Relaxed crystal structures

CuMgV2O7 (P2/c), relaxed in r2SCAN+U:
{"group": "P2/c", "cell": {"a": 9.677, "b": 8.33, "c": 10.193, "beta": 96.56}, "sites": [["Cu", "2e", 0, 0.0617, 0.25], ["Cu", "4g", 0.296, 0.4292, 0.9088], ["Mg", "2e", 0, 0.428, 0.25], ["Mg", "4g", 0.3513, 0.0673, 0.9198], ["V", "4g", -0.0128, 0.2227, 0.5449], ["V", "4g", 0.3292, 0.284, 0.2096], ["V", "4g", 0.333, 0.2407, 0.624], ["O", "2f", 0.5, 0.3567, 0.25], ["O", "4g", -0.0457, 0.401, 0.6065], ["O", "4g", 0.0257, 0.2325, 0.1261], ["O", "4g", 0.1044, 0.076, 0.885], ["O", "4g", 0.1605, 0.1713, 0.5939], ["O", "4g", 0.2221, 0.4249, 0.2685], ["O", "4g", 0.3061, 0.2555, 0.0397], ["O", "4g", 0.3153, 0.1106, 0.2845], ["O", "4g", 0.3566, 0.2638, 0.7933], ["O", "4g", 0.3473, 0.4104, 0.5407], ["O", "4g", 0.4287, 0.0912, 0.5682]]}

Cu3Co2AlO6 (P63/mcm), relaxed in r2SCAN+U:
{"group": "P6_3/mcm", "cell": {"a": 4.911, "c": 11.334}, "sites": [["Cu", "6g", 0.3411, 0, 0.25], ["Al", "2b", 0, 0, 0], ["Co", "4d", "1/3", "2/3", 0], ["O", "12k", 0.3308, 0, 0.086]]}

CuTaO3 (R-3c), relaxed in r2SCAN+U:
{"group": "R-3c", "cell": {"a": 5.234, "c": 13.993}, "sites": [["Cu", "6a", 0, 0, 0.25], ["Ta", "6b", 0, 0, 0], ["O", "18e", 0.3902, 0, 0.25]]}

Cu3Co2GaO6 (P63/mcm), relaxed in r2SCAN+U:
{"group": "P6_3/mcm", "cell": {"a": 4.986, "c": 11.371}, "sites": [["Cu", "6g", 0.35, 0, 0.25], ["Ga", "2b", 0, 0, 0], ["Co", "4d", "1/3", "2/3", 0], ["O", "12k", 0.3415, 0, 0.0867]]}

Cu3CoAl2O6 (P63/mcm), relaxed in r2SCAN+U:
{"group": "P6_3/mcm", "cell": {"a": 4.917, "c": 11.338}, "sites": [["Cu", "6g", 0.3269, 0, 0.25], ["Co", "2b", 0, 0, 0], ["Al", "4d", "1/3", "2/3", 0], ["O", "12k", 0.3364, 0, 0.0856]]}

Cu3Co2ScO6 (P63/mcm), relaxed in r2SCAN+U:
{"group": "P6_3/mcm", "cell": {"a": 5.089, "c": 11.458}, "sites": [["Cu", "6g", 0.3748, 0, 0.25], ["Sc", "2b", 0, 0, 0], ["Co", "4d", "1/3", "2/3", 0], ["O", "12k", 0.3567, 0, 0.0887]]}

AgCuRh2O4 (R-3m), relaxed in r2SCAN:
{"group": "R-3m", "cell": {"a": 3.079, "c": 35.717}, "sites": [["Cu", "3a", 0, 0, 0], ["Ag", "3b", 0, 0, 0.5], ["Rh", "6c", 0, 0, 0.2538], ["O", "6c", 0, 0, 0.0511], ["O", "6c", 0, 0, 0.4411]]}

AgCuRh2O4 (R-3m), relaxed in r2SCAN+U:
{"group": "R-3m", "cell": {"a": 3.077, "c": 35.831}, "sites": [["Cu", "3a", 0, 0, 0], ["Ag", "3b", 0, 0, 0.5], ["Rh", "6c", 0, 0, 0.2535], ["O", "6c", 0, 0, 0.0515], ["O", "6c", 0, 0, 0.4413]]}

AgCuRh2O4 (P-6m2), relaxed in r2SCAN+U:
{"group": "P-6m2", "cell": {"a": 3.077, "c": 11.945}, "sites": [["Cu", "1c", "1/3", "2/3", 0], ["Ag", "1f", "2/3", "1/3", 0.5], ["Rh", "2g", 0, 0, 0.2395], ["O", "2h", "1/3", "2/3", 0.1546], ["O", "2i", "2/3", "1/3", 0.3239]]}

AgCuRh2O4 (P-3m1), relaxed in r2SCAN+U:
{"group": "P-3m1", "cell": {"a": 3.064, "c": 11.591}, "sites": [["Cu", "1a", 0, 0, 0], ["Ag", "1b", 0, 0, 0.5], ["Rh", "2d", "1/3", "2/3", 0.2473], ["O", "2c", 0, 0, 0.1594], ["O", "2d", "2/3", "1/3", 0.3382]]}
